Relaxed structures from a DFT study of interstitial O in amorphous In-Zn oxide (In:Zn = 1:3)

They can include metastable forms and reference structures, such as a clean host or a free molecule. Learned potentials proposed many of the starting structures, and made any amorphous part.

A periodic cell (In18O82Zn54), relaxed in r2SCAN:
154
Lattice="12.3963 0 0 0 12.3963 0 0 0 12.3963" pbc="T T T"
O 1.293 1.529 0.106
Zn 5.515 2.045 0.109
O 10.4 2.108 0.145
O 2.574 4.481 0.1
In 10.096 6.855 0.178
O 1.804 7.226 0.234
O 11.169 8.702 0.227
Zn 7.265 4.457 0.386
Zn 5.179 11.344 0.354
O 9.091 5.067 0.613
O 1.825 0.303 0.751
Zn 0.618 5.729 1.018
Zn 3.341 8.237 0.968
Zn 8.706 2.208 1.122
O 1.244 10.102 1.188
Zn 12.06 2.003 1.268
O 5.695 3.728 1.316
O 4.663 6.649 1.254
Zn 6.937 8.877 1.281
Zn 12.379 11.57 1.343
O 4.797 0.688 1.367
O 8.759 8.137 1.541
O 6.601 10.773 1.564
In 3.799 4.691 1.718
In 8.602 11.178 1.68
O 12.011 3.852 1.803
O 11.396 6.587 2.07
Zn 10.611 8.947 2.099
O 8.143 0.686 2.179
Zn 3.068 0.804 2.182
O 10.555 10.908 2.256
In 10.187 4.688 2.401
O 1.904 5.415 2.626
Zn 6.172 0.355 2.72
O 12.113 0.656 2.691
O 8.613 3.358 2.77
O 3.378 8.425 2.894
Zn 2.015 9.897 2.982
O 2.309 2.33 3.222
Zn 0.947 3.818 3.231
O 6.893 5.957 3.154
In 5.19 7.222 3.307
In 6.451 3.932 3.433
O 6.664 8.697 3.433
O 2.342 11.816 3.467
In 8.376 7.39 3.574
O 4.406 4.413 3.702
Zn 8.481 1.72 3.848
Zn 10.801 12.062 3.834
O 6.547 1.929 3.981
O 10.118 8.589 3.96
In 2.252 6.889 4.065
O 0.875 8.533 4.052
O 9.828 5.746 4.171
In 11.587 7.064 4.218
In 1.041 0.986 4.315
O 5.599 11.748 4.314
Zn 3.562 3.009 4.652
Zn 6.695 10.228 4.672
O 12.377 2.947 4.768
O 8.519 10.97 4.806
Zn 3.752 11.607 4.802
O 9.915 1.051 4.878
O 4.068 6.856 5.068
O 0.696 5.922 5.226
O 11.869 10.997 5.339
O 3.984 1.236 5.447
Zn 8.395 5.148 5.48
Zn 5.895 0.926 5.551
O 6.57 4.332 5.691
O 8.133 7.063 5.749
In 10.091 9.877 5.673
O 2.959 10.113 5.69
Zn 10.711 2.595 5.765
In 0.955 9.473 5.984
Zn 8.629 0.064 6.107
Zn 0.838 4.116 6.063
O 1.208 0.717 6.349
Zn 5.09 5.443 6.267
O 11.516 8.028 6.254
O 2.696 3.593 6.367
O 9.256 3.749 6.45
O 5.935 9.811 6.546
In 3.967 8.626 6.676
Zn 9.817 7.232 6.803
O 7.246 1.121 6.866
Zn 7.417 3.05 6.979
Zn 12.265 11.982 7.145
In 2.968 1.428 7.221
Zn 0.391 6.639 7.193
O 5.273 7.159 7.23
O 2.002 7.886 7.217
In 7.105 8.189 7.207
O 9.041 9.02 7.306
O 9.983 11.678 7.324
O 11.063 2.33 7.718
O 0.055 4.702 7.832
O 1.017 10.423 7.93
Zn 10.416 4.265 8.041
Zn 2.803 4.344 8.2
Zn 5.596 10.873 8.218
O 4.668 4.787 8.296
O 9.792 6.144 8.333
O 4.229 12.391 8.261
Zn 10.317 0.787 8.549
Zn 0.296 2.67 8.638
Zn 9.122 10.485 8.602
Zn 2.708 11.072 8.82
O 2.237 2.442 8.865
O 7.195 3.648 8.864
O 4.111 9.631 8.877
Zn 5.102 6.558 9.05
Zn 1.496 8.552 8.998
O 12.087 0.129 9.106
O 0.002 7.281 9.099
O 7.024 7.262 9.108
O 7.298 10.354 9.344
Zn 10.585 7.765 9.461
In 8.253 5.654 9.746
O 10.547 9.738 9.715
Zn 12.279 10.651 9.654
Zn 5.464 3.858 9.819
O 2.077 5.024 9.871
Zn 0.216 5.552 9.935
O 9 0.648 9.975
O 9.707 4.026 10.045
Zn 4.246 0.654 10.161
In 8.27 2.541 10.209
Zn 7.594 8.624 10.424
O 2.446 12.21 10.434
O 0.172 2.795 10.603
O 4.213 7.125 10.635
O 1.267 9.594 10.614
Zn 0.609 0.692 10.745
Zn 4.52 9.08 10.711
Zn 7.484 11.756 10.729
O 9.151 7.385 10.775
O 4.412 2.552 10.854
In 2.287 3.103 10.988
O 6.566 5.2 11.073
O 5.758 12.374 11.182
Zn 2.71 6.134 11.324
Zn 11.042 3.746 11.516
Zn 10.169 0.434 11.597
Zn 10.456 10.138 11.608
O 11.764 5.575 11.72
O 11.767 11.764 11.823
O 6.326 8.533 11.863
Zn 5.665 6.68 11.966
Zn 2.24 10.951 11.954
O 8.911 11.256 12.004
O 7.428 2.487 12.07
Zn 0.66 8.701 12.273
O 3.883 9.911 12.35

A periodic cell (In18O82Zn54), relaxed in HSE06:
154
Lattice="12.3963 0 0 0 12.3963 0 0 0 12.3963" pbc="T T T"
O 1.292 1.517 0.122
Zn 5.505 2.07 0.116
O 10.397 2.108 0.149
O 2.633 4.46 0.096
In 10.094 6.85 0.179
O 1.806 7.224 0.227
O 11.159 8.693 0.229
Zn 7.268 4.468 0.38
Zn 5.199 11.347 0.351
O 9.098 5.074 0.626
O 1.816 0.321 0.748
Zn 0.606 5.762 1.039
Zn 3.338 8.236 0.972
Zn 8.704 2.233 1.125
O 1.24 10.098 1.192
Zn 12.052 2.001 1.281
O 5.7 3.748 1.322
O 4.676 6.656 1.264
Zn 6.962 8.877 1.276
Zn 12.378 11.564 1.343
O 4.8 0.693 1.363
O 8.759 8.099 1.549
O 6.629 10.768 1.555
In 8.603 11.224 1.645
In 3.811 4.711 1.727
O 11.993 3.848 1.824
O 11.394 6.589 2.082
Zn 10.577 8.945 2.099
O 8.135 0.705 2.172
Zn 3.065 0.794 2.18
O 10.525 10.905 2.251
In 10.184 4.7 2.405
O 1.911 5.42 2.621
Zn 6.166 0.368 2.723
O 12.114 0.64 2.702
O 8.611 3.379 2.772
O 3.372 8.415 2.896
Zn 2.014 9.892 2.988
O 2.302 2.321 3.227
Zn 0.949 3.819 3.227
O 6.875 5.96 3.187
In 5.188 7.238 3.312
In 6.435 3.938 3.433
O 6.666 8.692 3.433
O 2.343 11.816 3.472
In 8.367 7.382 3.579
O 4.396 4.391 3.696
Zn 8.476 1.74 3.84
Zn 10.794 12.052 3.84
O 6.54 1.943 3.971
O 10.108 8.573 3.965
In 2.25 6.887 4.062
O 0.877 8.521 4.063
O 9.823 5.755 4.165
In 11.584 7.064 4.22
In 1.044 0.99 4.308
O 5.596 11.749 4.31
Zn 3.551 2.995 4.659
Zn 6.7 10.235 4.668
O 12.385 2.94 4.774
O 8.526 10.963 4.825
Zn 3.747 11.607 4.812
O 9.906 1.056 4.868
O 4.064 6.854 5.053
O 0.696 5.919 5.204
O 11.852 10.961 5.344
Zn 5.893 0.934 5.538
O 3.979 1.227 5.466
Zn 8.384 5.139 5.463
O 6.567 4.325 5.69
In 10.083 9.857 5.663
O 2.955 10.094 5.682
Zn 10.716 2.583 5.772
O 8.122 7.057 5.75
In 0.955 9.463 5.983
Zn 8.648 0.061 6.114
Zn 0.841 4.121 6.059
O 11.509 8.005 6.248
O 1.207 0.693 6.329
Zn 5.099 5.449 6.268
O 2.689 3.578 6.376
O 9.264 3.759 6.446
O 5.929 9.797 6.545
In 3.958 8.622 6.672
O 7.252 1.127 6.842
Zn 9.802 7.224 6.797
Zn 7.431 3.051 6.986
Zn 12.258 11.969 7.141
In 2.943 1.418 7.218
Zn 0.385 6.638 7.189
O 5.264 7.17 7.222
O 1.997 7.887 7.204
In 7.099 8.186 7.193
O 9.034 9.017 7.285
O 9.998 11.688 7.336
O 11.067 2.337 7.725
O 0.058 4.704 7.826
O 1.014 10.412 7.924
Zn 10.414 4.272 8.034
Zn 2.817 4.322 8.212
Zn 5.584 10.859 8.215
O 4.672 4.793 8.304
O 9.788 6.151 8.338
O 4.21 12.39 8.253
Zn 10.329 0.792 8.561
Zn 9.137 10.471 8.586
Zn 0.295 2.695 8.652
Zn 2.704 11.072 8.828
O 2.24 2.429 8.867
O 7.209 3.644 8.876
O 4.102 9.627 8.876
Zn 5.111 6.564 9.044
Zn 1.48 8.554 8.987
O 12.096 0.13 9.109
O 0.002 7.276 9.102
O 7.034 7.26 9.086
O 7.31 10.354 9.332
Zn 10.585 7.761 9.465
In 8.259 5.664 9.745
O 10.549 9.732 9.718
Zn 12.277 10.654 9.652
Zn 5.476 3.858 9.818
O 2.08 5.012 9.883
O 9.001 0.684 9.98
Zn 0.231 5.563 9.95
O 9.708 4.041 10.054
Zn 4.248 0.651 10.155
In 8.282 2.565 10.228
Zn 7.591 8.62 10.411
O 2.447 12.206 10.443
O 0.19 2.798 10.615
O 4.216 7.125 10.633
O 1.262 9.594 10.612
Zn 0.623 0.695 10.746
Zn 4.509 9.079 10.716
Zn 7.493 11.768 10.699
O 4.411 2.55 10.847
O 9.15 7.375 10.781
In 2.293 3.105 10.99
O 6.58 5.216 11.069
O 5.76 12.352 11.163
Zn 2.731 6.116 11.339
Zn 11.049 3.749 11.522
Zn 10.175 0.439 11.59
Zn 10.463 10.139 11.61
O 11.766 5.58 11.733
O 11.766 11.765 11.824
O 6.336 8.539 11.858
Zn 5.665 6.697 11.959
Zn 2.237 10.943 11.957
O 8.918 11.265 11.988
O 7.425 2.502 12.069
Zn 0.656 8.702 12.274
O 3.885 9.914 12.355

A periodic cell (In18O82Zn54, charge -1, net moment 1 μB), relaxed in r2SCAN:
154
Lattice="12.3963 0 0 0 12.3963 0 0 0 12.3963" pbc="T T T"
O 2.68 4.561 0.039
Zn 5.465 2.079 0.112
O 10.395 2.138 0.116
In 10.051 6.867 0.207
O 1.819 7.236 0.232
O 11.118 8.707 0.229
Zn 5.175 11.357 0.349
Zn 7.253 4.445 0.377
O 9.076 5.05 0.628
O 1.818 12.349 0.704
Zn 0.583 5.774 1.025
Zn 3.339 8.219 0.997
Zn 8.718 2.208 1.125
Zn 12.146 2.034 1.175
O 4.764 0.696 1.349
O 5.699 3.737 1.332
O 4.701 6.674 1.272
Zn 6.935 8.877 1.286
O 1.154 9.945 1.267
Zn 0.028 11.546 1.345
O 8.745 8.126 1.567
O 6.594 10.772 1.564
In 3.809 4.716 1.71
In 8.595 11.181 1.68
O 11.994 3.865 1.814
Zn 2.941 0.746 2.035
O 11.384 6.628 2.126
Zn 10.642 8.94 2.118
O 8.128 0.687 2.179
O 10.542 10.904 2.266
In 10.185 4.688 2.423
O 12.119 0.682 2.646
O 1.904 5.414 2.593
Zn 6.135 0.374 2.707
O 8.609 3.353 2.783
O 3.382 8.423 2.924
Zn 1.983 9.88 3.018
O 2.299 2.297 3.167
Zn 0.952 3.811 3.211
O 6.886 5.959 3.187
In 5.196 7.237 3.332
In 6.449 3.932 3.445
O 6.676 8.704 3.457
O 2.316 11.793 3.484
In 8.379 7.382 3.596
O 4.393 4.402 3.703
Zn 10.815 12.095 3.8
Zn 8.469 1.709 3.852
O 6.534 1.923 3.986
O 10.121 8.578 3.972
In 2.254 6.874 4.056
O 0.889 8.532 4.108
O 9.822 5.735 4.196
In 1.034 0.978 4.298
In 11.593 7.053 4.253
O 5.592 11.742 4.301
Zn 3.552 2.966 4.609
O 12.376 2.927 4.744
Zn 6.705 10.242 4.682
O 8.523 10.986 4.836
Zn 3.743 11.607 4.791
O 9.923 1.057 4.873
O 4.061 6.847 5.082
O 0.722 5.907 5.186
O 11.869 10.998 5.312
O 3.978 1.218 5.437
Zn 8.408 5.145 5.515
Zn 5.893 0.905 5.555
In 10.107 9.876 5.644
O 6.583 4.322 5.689
Zn 10.718 2.606 5.768
O 8.147 7.061 5.774
O 2.961 10.153 5.771
In 0.953 9.49 6.018
Zn 8.682 0.07 6.132
Zn 0.821 4.094 6.055
O 1.181 0.715 6.349
O 2.688 3.545 6.345
Zn 5.095 5.432 6.262
O 11.528 8.029 6.282
O 9.262 3.74 6.478
O 5.94 9.82 6.541
In 3.966 8.628 6.702
Zn 9.827 7.254 6.85
O 7.26 1.096 6.858
Zn 7.424 3.031 6.982
Zn 12.217 12.004 7.141
In 2.952 1.427 7.211
Zn 0.398 6.636 7.21
O 5.281 7.161 7.221
In 7.107 8.202 7.206
O 1.984 7.92 7.263
O 9.04 9.055 7.274
O 10.078 11.707 7.361
O 11.062 2.313 7.712
O 0.017 4.763 7.699
O 0.966 10.476 7.95
Zn 10.47 4.264 8.066
O 4.252 0.009 8.22
Zn 2.788 4.326 8.152
O 4.674 4.771 8.24
Zn 5.621 10.901 8.202
O 9.791 6.145 8.354
Zn 10.323 0.811 8.613
Zn 9.168 10.476 8.597
Zn 0.266 2.387 8.748
Zn 2.737 11.044 8.74
O 2.221 2.41 8.886
O 7.155 3.606 8.854
O 4.155 9.632 8.859
Zn 5.091 6.532 9.033
O 7.019 7.27 9.099
Zn 1.459 8.51 9.058
O 12.166 0.292 9.232
O 0.025 7.195 9.179
O 7.335 10.36 9.32
Zn 10.636 7.717 9.536
In 8.235 5.663 9.739
O 10.59 9.729 9.703
Zn 12.287 10.718 9.675
Zn 5.426 3.835 9.786
O 2.189 5.12 9.786
Zn 0.216 5.377 9.893
O 8.991 0.655 9.993
Zn 4.241 0.666 10.143
O 9.633 4.049 10.06
In 8.232 2.543 10.229
O 0.073 3.435 10.376
Zn 7.61 8.636 10.405
O 2.544 12.077 10.397
O 4.254 7.157 10.619
O 1.233 9.577 10.642
Zn 4.582 9.096 10.698
Zn 7.489 11.754 10.725
O 4.401 2.548 10.839
O 9.139 7.399 10.78
Zn 0.813 0.464 10.97
In 2.225 3.205 10.954
O 6.555 5.195 11.066
O 5.746 12.319 11.141
Zn 2.715 6.197 11.282
Zn 10.195 0.447 11.604
Zn 10.951 3.867 11.574
Zn 10.418 10.125 11.596
O 11.713 5.693 11.814
O 11.734 11.701 11.825
O 6.362 8.536 11.856
Zn 5.672 6.688 11.962
Zn 2.293 10.802 11.958
O 8.903 11.268 12.006
O 7.402 2.466 12.092
O 1.157 1.874 12.223
Zn 0.597 8.639 12.273
O 3.937 9.85 12.374

A periodic cell (In18O82Zn54, charge -1, net moment 1 μB), relaxed in HSE06:
154
Lattice="12.3963 0 0 0 12.3963 0 0 0 12.3963" pbc="T T T"
O 2.741 4.533 0.041
Zn 5.454 2.115 0.122
O 10.394 2.139 0.122
In 10.053 6.865 0.206
O 1.82 7.231 0.23
O 11.113 8.7 0.235
Zn 5.197 11.359 0.343
Zn 7.258 4.458 0.371
O 9.085 5.058 0.64
O 1.824 12.385 0.713
Zn 0.57 5.803 1.046
Zn 3.335 8.221 1
Zn 8.715 2.232 1.127
Zn 12.144 2.034 1.18
O 4.776 0.702 1.341
O 5.704 3.761 1.337
O 4.713 6.682 1.282
Zn 6.957 8.877 1.28
O 1.169 9.96 1.259
Zn 0.031 11.547 1.344
O 8.745 8.091 1.573
O 6.624 10.768 1.554
In 8.599 11.225 1.644
In 3.82 4.739 1.722
O 11.978 3.86 1.834
Zn 2.961 0.755 2.052
O 11.383 6.627 2.138
Zn 10.605 8.938 2.118
O 8.125 0.705 2.172
O 10.51 10.9 2.267
In 10.183 4.699 2.425
O 1.912 5.421 2.593
Zn 6.136 0.383 2.71
O 12.119 0.668 2.658
O 8.607 3.373 2.783
O 3.377 8.413 2.925
Zn 1.983 9.878 3.019
O 2.295 2.298 3.179
Zn 0.951 3.816 3.21
O 6.869 5.964 3.218
In 5.193 7.252 3.338
In 6.435 3.94 3.445
O 6.676 8.699 3.456
O 2.32 11.799 3.486
In 8.369 7.375 3.599
O 4.387 4.381 3.697
Zn 8.465 1.729 3.842
Zn 10.809 12.085 3.806
O 6.529 1.938 3.974
O 10.111 8.561 3.977
In 2.252 6.875 4.055
O 0.888 8.522 4.114
O 9.816 5.743 4.186
In 1.038 0.986 4.289
In 11.591 7.053 4.252
O 5.587 11.744 4.295
Zn 3.545 2.959 4.623
Zn 6.704 10.248 4.678
O 12.383 2.923 4.752
Zn 3.736 11.608 4.803
O 9.912 1.06 4.864
O 8.525 10.976 4.855
O 4.057 6.842 5.066
O 0.72 5.905 5.165
O 11.851 10.964 5.321
Zn 5.891 0.915 5.539
O 3.974 1.213 5.458
Zn 8.395 5.137 5.494
In 10.096 9.857 5.632
O 6.577 4.317 5.688
Zn 10.72 2.594 5.771
O 8.135 7.056 5.772
O 2.955 10.125 5.752
Zn 0.827 4.1 6.05
In 0.952 9.475 6.015
Zn 8.694 0.067 6.137
O 1.181 0.699 6.329
Zn 5.1 5.439 6.264
O 11.521 8.005 6.273
O 2.684 3.533 6.36
O 9.266 3.75 6.469
O 5.936 9.808 6.542
In 3.956 8.629 6.708
O 7.263 1.103 6.834
Zn 9.812 7.244 6.838
Zn 7.434 3.034 6.987
Zn 12.218 11.99 7.133
In 2.93 1.419 7.211
Zn 0.388 6.631 7.209
O 5.272 7.174 7.214
In 7.101 8.199 7.192
O 1.98 7.918 7.253
O 9.036 9.047 7.255
O 10.081 11.714 7.372
O 11.057 2.318 7.716
O 0.022 4.753 7.699
O 0.967 10.463 7.939
Zn 10.464 4.273 8.052
O 4.227 0.005 8.217
Zn 2.803 4.305 8.176
Zn 5.609 10.888 8.204
O 4.678 4.779 8.25
O 9.787 6.151 8.356
Zn 10.335 0.809 8.62
Zn 9.182 10.457 8.581
Zn 0.261 2.43 8.744
Zn 2.733 11.043 8.754
O 2.218 2.397 8.891
O 7.162 3.593 8.865
O 4.145 9.626 8.857
Zn 5.101 6.54 9.028
O 7.03 7.266 9.077
Zn 1.444 8.502 9.051
O 12.169 0.282 9.23
O 0.023 7.184 9.178
O 7.348 10.355 9.307
Zn 10.634 7.713 9.537
In 8.242 5.675 9.742
O 10.591 9.722 9.707
Zn 12.288 10.71 9.662
Zn 5.434 3.831 9.786
O 2.192 5.1 9.809
Zn 0.229 5.377 9.909
O 8.993 0.69 9.997
Zn 4.24 0.657 10.145
O 9.626 4.065 10.068
In 8.24 2.564 10.243
O 0.079 3.432 10.394
Zn 7.606 8.63 10.393
O 2.539 12.07 10.41
O 4.255 7.157 10.617
O 1.227 9.574 10.636
Zn 4.569 9.095 10.705
Zn 7.503 11.761 10.695
O 4.402 2.541 10.834
O 9.139 7.391 10.786
Zn 0.811 0.474 10.954
In 2.221 3.197 10.97
O 6.57 5.212 11.062
O 5.746 12.275 11.11
Zn 2.739 6.174 11.304
Zn 10.201 0.455 11.597
Zn 10.95 3.874 11.575
Zn 10.439 10.13 11.599
O 11.71 5.699 11.826
O 11.738 11.71 11.829
O 6.37 8.541 11.851
Zn 5.67 6.703 11.956
Zn 2.289 10.804 11.967
O 8.915 11.275 11.988
O 7.4 2.482 12.09
O 1.175 1.854 12.238
Zn 0.601 8.646 12.279
O 3.937 9.856 12.379

A periodic cell (In18O82Zn54, charge -1, net moment 1 μB), relaxed in HSE06:
154
Lattice="12.3963 0 0 0 12.3963 0 0 0 12.3963" pbc="T T T"
Zn 5.476 1.971 0.072
O 1.815 7.327 0.191
O 11.096 8.737 0.228
Zn 5.279 11.264 0.257
Zn 7.22 4.423 0.405
In 9.763 7.168 0.457
O 1.627 12.352 0.576
O 2.345 2.571 0.679
O 8.941 5.297 0.692
Zn 3.389 8.263 0.948
Zn 6.566 8.767 0.944
Zn 0.491 5.897 1.005
Zn 8.62 2.037 1.112
O 5.209 7.356 1.149
O 4.699 0.61 1.297
O 5.618 3.714 1.316
Zn 0.567 2.249 1.431
Zn 12.283 11.558 1.35
O 8.414 8.437 1.605
O 0.782 9.855 1.626
In 3.484 4.094 1.674
O 6.502 10.735 1.73
In 8.564 10.769 1.73
O 11.89 3.788 1.901
Zn 2.888 0.772 1.953
O 11.328 6.686 2.045
O 8.641 0.469 2.222
In 10.059 4.615 2.305
O 1.858 5.328 2.344
Zn 11.406 9.034 2.294
O 10.572 10.862 2.312
O 12.164 0.781 2.522
Zn 5.934 0.099 2.712
O 8.466 3.313 2.661
O 3.31 8.31 2.873
Zn 10.404 0.229 3.199
O 6.845 5.933 3.222
Zn 2.021 9.833 3.184
O 2.082 2.361 3.284
In 5.189 7.239 3.319
In 6.31 3.902 3.361
O 2.266 11.853 3.414
Zn 0.69 3.997 3.471
O 4.251 4.311 3.61
In 8.315 7.437 3.616
O 6.391 1.808 3.73
Zn 8.285 1.715 3.811
In 2.218 6.715 3.885
O 10.164 8.522 3.89
O 6.601 8.568 4
O 9.736 5.679 4.052
O 0.809 8.312 4.075
In 0.919 0.936 4.338
In 11.506 6.89 4.272
O 5.438 11.721 4.416
Zn 3.391 3.001 4.67
O 8.411 11.066 4.739
O 9.828 1.184 4.807
O 0.66 5.537 4.811
Zn 6.608 10.29 4.79
Zn 3.577 11.661 4.854
O 12.314 2.816 4.966
O 3.972 6.746 5.01
Zn 8.363 5.067 5.411
In 10.053 10.012 5.364
Zn 5.824 0.999 5.465
O 3.908 1.266 5.457
O 2.849 9.956 5.475
O 11.943 10.781 5.454
O 6.545 4.213 5.633
O 8.229 6.949 5.806
Zn 10.644 2.567 5.911
In 0.891 9.286 6.028
Zn 8.659 0.123 6.067
Zn 0.757 4.064 6.226
O 1.239 0.572 6.348
Zn 5.116 5.373 6.274
O 11.615 7.725 6.274
O 2.65 3.602 6.421
In 3.933 8.511 6.49
O 9.289 3.829 6.559
O 5.793 9.752 6.593
O 7.232 1.198 6.699
Zn 9.828 7.316 6.893
In 7.102 8.179 7.048
O 9.035 9.137 7.011
Zn 7.479 3.068 7.087
Zn 12.225 11.884 7.124
In 2.907 1.469 7.222
O 5.28 7.121 7.151
O 2.021 7.827 7.239
O 10.052 11.814 7.272
Zn 0.383 6.687 7.455
O 11.105 2.39 7.893
O 0.041 4.837 7.882
O 1.028 10.361 7.976
Zn 10.457 4.331 8.139
O 4.201 0.007 8.194
Zn 5.527 10.821 8.215
Zn 2.863 4.317 8.256
O 4.735 4.768 8.311
Zn 9.161 10.494 8.408
O 9.9 6.292 8.479
Zn 10.316 0.792 8.635
Zn 2.676 11.177 8.748
Zn 0.323 2.257 8.911
O 2.257 2.456 8.9
O 3.938 9.647 8.898
O 7.382 3.597 8.973
Zn 5.204 6.572 9.014
O 7.122 7.271 8.984
O 12.166 0.187 9.134
Zn 1.682 8.652 9.055
O 7.333 10.436 9.099
O 0.148 7.391 9.345
Zn 10.669 7.778 9.645
Zn 12.25 10.672 9.64
O 10.515 9.766 9.652
Zn 5.628 3.829 9.807
In 8.334 5.713 9.831
O 2.07 5.003 9.903
Zn 0.199 5.526 9.943
O 8.959 0.628 9.981
Zn 4.32 0.69 10.075
O 9.837 4.153 10.106
Zn 7.585 8.682 10.259
In 8.517 2.588 10.427
O 2.488 12.317 10.396
O 4.284 7.208 10.561
Zn 4.612 9.137 10.678
O 1.229 9.709 10.701
Zn 7.457 11.63 10.672
O 4.51 2.535 10.755
O 0.419 2.52 10.942
O 9.104 7.482 10.881
Zn 0.67 0.561 10.998
In 2.509 3.242 11.067
O 6.609 5.219 11.055
O 5.772 12.381 11.143
Zn 2.629 6.35 11.164
O 6.371 9.365 11.515
Zn 11.213 3.653 11.612
Zn 10.356 10.124 11.564
Zn 10.057 0.369 11.685
O 11.958 5.406 11.75
Zn 2.364 10.941 11.77
O 11.675 11.736 11.829
Zn 5.175 6.116 12.035
O 7.344 2.497 12.111
O 8.832 11.197 12.061
O 10.066 2.206 12.2
O 3.576 4.926 12.171
Zn 0.609 8.769 12.289
O 3.829 9.922 12.374

A periodic cell (In18O82Zn54, charge -2), relaxed in r2SCAN:
154
Lattice="12.3963 0 0 0 12.3963 0 0 0 12.3963" pbc="T T T"
Zn 5.466 1.96 0.067
O 1.818 7.324 0.184
O 11.088 8.714 0.234
Zn 5.278 11.248 0.242
Zn 7.208 4.419 0.406
In 9.814 7.092 0.423
O 1.548 0.071 0.527
O 2.377 2.651 0.671
O 8.944 5.239 0.679
Zn 3.383 8.281 0.942
Zn 6.582 8.739 0.913
Zn 0.508 5.89 0.997
Zn 8.595 2.014 1.113
O 5.201 7.368 1.139
O 4.706 0.597 1.286
O 5.628 3.703 1.32
Zn 12.349 11.566 1.328
Zn 0.623 2.145 1.411
O 8.42 8.39 1.581
In 3.509 4.138 1.65
O 0.719 9.784 1.681
O 6.458 10.688 1.731
In 8.524 10.752 1.743
O 11.923 3.723 1.831
Zn 2.857 0.709 1.862
O 11.326 6.6 2.05
O 8.533 0.463 2.244
In 10.096 4.571 2.307
O 1.857 5.332 2.334
Zn 11.351 9.077 2.285
O 10.511 10.876 2.325
O 12.113 0.772 2.567
Zn 5.953 0.116 2.699
O 8.469 3.294 2.671
O 3.317 8.315 2.873
Zn 10.361 0.232 3.191
O 6.84 5.941 3.202
Zn 1.989 9.804 3.179
O 2.061 2.325 3.281
In 5.194 7.273 3.336
Zn 0.702 3.945 3.431
In 6.31 3.914 3.377
O 2.268 11.806 3.393
O 4.237 4.328 3.619
In 8.343 7.416 3.593
Zn 8.257 1.719 3.845
O 6.365 1.822 3.76
In 2.252 6.68 3.915
O 10.197 8.518 3.88
O 6.642 8.571 4.03
O 9.745 5.65 4.062
O 0.862 8.287 4.136
In 0.895 0.881 4.344
In 11.537 6.876 4.264
O 5.444 11.728 4.398
Zn 3.376 2.981 4.638
O 8.409 11.084 4.738
O 9.804 1.183 4.816
O 0.668 5.487 4.798
Zn 6.613 10.302 4.78
Zn 3.578 11.653 4.833
O 12.297 2.8 4.957
O 3.995 6.742 5.042
In 10.078 10.046 5.344
O 3.895 1.257 5.434
Zn 8.377 5.06 5.423
O 11.98 10.812 5.447
Zn 5.805 0.987 5.488
O 6.539 4.234 5.649
O 2.873 9.993 5.562
O 8.26 6.944 5.798
Zn 10.639 2.561 5.911
Zn 8.638 0.129 6.084
In 0.908 9.287 6.061
Zn 0.748 4.031 6.217
Zn 5.082 5.405 6.239
O 11.647 7.705 6.286
O 1.24 0.576 6.373
O 2.657 3.608 6.407
O 9.276 3.808 6.57
O 5.851 9.806 6.595
O 7.207 1.192 6.731
In 3.95 8.602 6.663
Zn 9.858 7.315 6.881
In 7.132 8.198 7.026
O 9.079 9.143 7.004
Zn 7.454 3.073 7.088
In 2.921 1.48 7.23
O 5.305 7.141 7.154
Zn 12.238 11.883 7.165
O 2.025 7.824 7.325
O 10.058 11.822 7.26
Zn 0.411 6.655 7.466
O 11.106 2.393 7.89
O 0.053 4.815 7.878
O 1.003 10.359 8.012
Zn 10.469 4.321 8.143
O 4.251 0.028 8.166
Zn 2.835 4.353 8.237
Zn 5.597 10.91 8.195
O 4.722 4.778 8.307
Zn 9.188 10.5 8.409
O 9.9 6.272 8.457
Zn 10.318 0.798 8.637
Zn 2.69 11.161 8.715
O 4.013 9.669 8.812
Zn 0.325 2.241 8.925
O 2.259 2.491 8.907
O 7.381 3.613 8.971
Zn 5.223 6.574 9.006
O 7.137 7.28 8.975
O 12.172 0.225 9.142
Zn 1.57 8.655 9.107
O 7.36 10.448 9.093
O 0.095 7.362 9.355
Zn 10.639 7.79 9.623
O 10.524 9.772 9.654
Zn 5.618 3.836 9.802
In 8.332 5.698 9.812
Zn 12.249 10.755 9.768
O 2.046 5.045 9.891
O 8.954 0.608 9.973
Zn 0.159 5.51 9.975
Zn 4.311 0.684 10.067
O 9.863 4.148 10.115
Zn 7.583 8.69 10.25
O 2.507 12.291 10.319
In 8.53 2.582 10.429
O 4.296 7.244 10.533
Zn 4.593 9.175 10.635
O 4.526 2.534 10.748
O 1.245 9.713 10.737
Zn 7.462 11.636 10.672
O 0.409 2.561 10.941
O 9.095 7.481 10.869
O 6.606 5.221 11.049
Zn 0.74 0.61 11.104
In 2.523 3.274 11.057
Zn 2.636 6.394 11.132
O 5.77 12.374 11.132
O 6.356 9.371 11.495
Zn 10.305 10.079 11.577
Zn 10.079 0.345 11.677
Zn 11.221 3.643 11.674
O 11.88 5.451 11.776
Zn 2.346 11.033 11.825
O 11.655 11.666 11.764
Zn 5.2 6.161 12.012
O 7.331 2.488 12.104
O 3.615 4.974 12.13
O 8.809 11.195 12.068
O 10.052 2.18 12.204
Zn 0.616 8.791 12.328
O 3.804 9.934 12.343
